Relaxed point defects in Nb2C (P-3m1)

Each is one defect in a periodic cell, named by the atoms that it adds and removes. Nearby atoms may have rearranged, and its site needn't be the most stable one. Unless it was free, the lattice is the bulk crystal's, which may come from another functional.

Ge in place of one Nb atom (C18GeNb35), relaxed in r2SCAN:
54
Lattice="-9.3998 0 0 4.6999 -8.1405 0 0 0 9.9658" pbc="T T T"
Nb -1.613 -6.321 1.218
Nb 1.613 -6.321 1.218
Nb -6.252 -3.663 1.218
Nb -3.148 -3.663 1.218
Nb -7.865 -0.87 1.218
Nb -4.7 -0.904 1.227
Nb -1.535 -0.87 1.218
Nb 0 -3.618 1.253
Ge -4.7 -6.331 1.749
Nb 0 -7.231 3.727
Nb -1.566 -4.522 3.733
Nb 1.566 -4.522 3.733
Nb -6.271 -1.811 3.727
Nb -3.129 -1.811 3.727
Nb 0 -1.809 3.733
Nb -3.113 -7.248 3.759
Nb 3.113 -7.248 3.759
Nb -4.7 -4.499 3.759
C -4.7 -8.135 4.989
C -6.262 -5.43 4.989
C -3.138 -5.43 4.989
C 0 -5.431 4.976
C -7.83 -2.711 4.976
C -4.7 -2.706 4.982
C -1.57 -2.711 4.976
C -6.26 -0.004 4.982
C -3.14 -0.004 4.982
Nb -4.7 -6.331 6.229
Nb -1.566 -6.33 6.227
Nb 1.566 -6.33 6.227
Nb -6.268 -3.618 6.227
Nb -3.132 -3.618 6.227
Nb 0 -3.618 6.21
Nb -7.834 -0.905 6.227
Nb -4.7 -0.904 6.212
Nb -1.566 -0.905 6.227
Nb -3.164 -7.218 8.721
Nb 0 -7.237 8.722
Nb 3.164 -7.218 8.721
Nb -4.7 -4.557 8.721
Nb -1.544 -4.509 8.694
Nb 1.544 -4.509 8.694
Nb -6.266 -1.809 8.722
Nb -3.134 -1.809 8.722
Nb 0 -1.835 8.694
C -3.081 -5.397 9.898
C 3.081 -5.397 9.898
C 0 -0.06 9.898
C -1.574 -8.136 9.958
C 1.574 -8.136 9.958
C 0 -5.429 9.964
C -7.831 -2.712 9.964
C -4.7 -2.722 9.958
C -1.569 -2.712 9.964
